Relaxed structures: K0.5Ag0.5NbO3/SrTiO3 on KTa0.5Sb0.5O3(001)

Each layer is strained to the substrate's lattice, and an alloy is one ordered cell. In a superlattice, the layers' middles were held while the interfaces relaxed.

Bulk SrTiO3, strained in its (001) plane, started from a⁻a⁻c⁻ tilts (SrTiO3), relaxed in r2SCAN:
{"group": "C2/c", "cell": {"a": 9.553, "b": 5.625, "c": 5.625, "beta": 126.07}, "sites": [["O", "4e", 0, 0.2244, 0.75], ["O", "8f", 0.2372, 0.4999, 0.2373], ["Sr", "4e", 0, 0.2495, 0.25], ["Ti", "4c", 0.25, 0.25, 0]]}

A superlattice of the two layers (6 Ag, 5 K, 11 Nb, 72 O, 13 Sr and 13 Ti atoms), relaxed in r2SCAN:
120
Lattice="5.625 0 0 0 5.625 0 0 0 46.978" pbc="T T T"
O 4.186 1.342 -0.004
Ti 2.835 2.949 0.05
O 4.278 4.122 0.048
Nb 0.006 0.113 0.071
K 2.845 0.029 1.984
O 2.692 2.811 1.992
Ag 0.104 2.893 1.964
O 0.058 5.604 1.997
O 4.193 1.396 3.946
Nb 2.948 2.819 3.944
O 4.197 4.232 3.944
Nb 0.127 0.008 4.02
O 1.372 1.416 4.014
O 1.381 4.223 4.02
K 2.845 0.002 5.976
Ag 0.072 2.817 5.994
O 2.809 2.814 5.965
O 5.599 5.621 5.976
Nb 0 0 7.957
O 1.407 1.405 7.957
O 4.22 1.407 7.956
Nb 2.812 2.812 7.957
O 1.405 4.218 7.959
O 4.218 4.22 7.957
K 2.813 -0.001 9.947
O 5.624 0.001 9.947
Ag 0 2.814 9.947
O 2.814 2.811 9.947
Nb 0 0 11.936
O 1.407 1.405 11.936
O 4.22 1.407 11.938
Nb 2.812 2.812 11.936
O 1.405 4.218 11.934
O 4.218 4.22 11.936
K 2.812 0.001 13.926
Ag 0 2.811 13.926
O 2.811 2.814 13.926
O 0.001 5.624 13.926
O 1.38 4.177 15.843
Nb 0.011 0.117 15.922
O 1.428 1.358 15.912
Nb 2.806 2.929 15.916
O 4.212 4.191 15.93
O 4.219 1.386 15.972
K 2.826 0.013 17.875
Ag 0.056 2.838 17.894
O 2.668 2.873 17.91
O 0.075 5.518 17.905
O 4.424 1.618 19.683
Nb 2.878 2.695 19.893
O 4.045 4.441 19.921
Nb 0.009 5.507 19.914
O 1.629 1.249 19.971
O 1.302 4.133 20.09
O 5.463 0.173 21.831
O 2.986 2.736 21.841
Ag 0.088 2.738 22.017
Sr 2.853 5.558 21.984
O 1.345 4.219 23.65
O 1.429 1.344 23.79
Ti 2.951 2.772 23.828
Ti 0.121 5.597 23.812
O 4.144 4.249 23.883
O 4.177 1.412 24
Sr 0.065 2.763 25.702
O 2.648 2.912 25.737
O 0.131 5.58 25.733
Sr 2.852 5.567 25.76
O 4.208 1.446 27.537
O 4.236 4.25 27.606
O 1.42 1.442 27.737
Ti 2.835 2.705 27.665
Ti 0.02 5.507 27.676
O 1.398 4.26 27.805
O 5.479 0.051 29.604
Sr 0.004 2.763 29.605
O 2.957 2.815 29.602
Sr 2.825 5.584 29.617
O 1.406 1.406 31.437
O 1.406 4.219 31.437
Ti 0 0 31.535
Ti 2.812 2.812 31.535
O 4.219 1.406 31.633
O 4.219 4.219 31.633
O 0.143 0 33.465
Sr 2.809 0 33.465
Sr 0.003 2.812 33.465
O 2.669 2.813 33.465
O 4.219 1.406 35.298
O 4.219 4.219 35.298
Ti 0 0 35.396
Ti 2.812 2.812 35.396
O 1.406 1.406 35.494
O 1.406 4.219 35.494
Sr 2.816 0 37.326
O 5.482 0 37.326
O 2.956 2.812 37.326
Sr 5.622 2.813 37.326
O 1.432 1.333 39.154
O 1.379 4.147 39.162
Ti 0.004 0.114 39.253
Ti 2.81 2.925 39.268
O 4.273 1.412 39.355
O 4.168 4.226 39.362
Sr 2.811 0.102 41.185
O 2.669 2.751 41.188
Sr 0.007 2.914 41.186
O 0.146 5.583 41.188
O 4.242 1.38 43.033
O 4.2 4.195 43.013
Ti 0.007 0.127 43.101
Ti 2.814 2.944 43.136
O 1.395 1.371 43.221
O 1.418 4.188 43.199
Sr 2.827 0.098 45.028
Sr 5.624 2.912 45.048
O 5.495 5.551 45.04
O 2.941 2.787 45.052
O 1.376 1.42 46.844
O 1.486 4.245 46.843
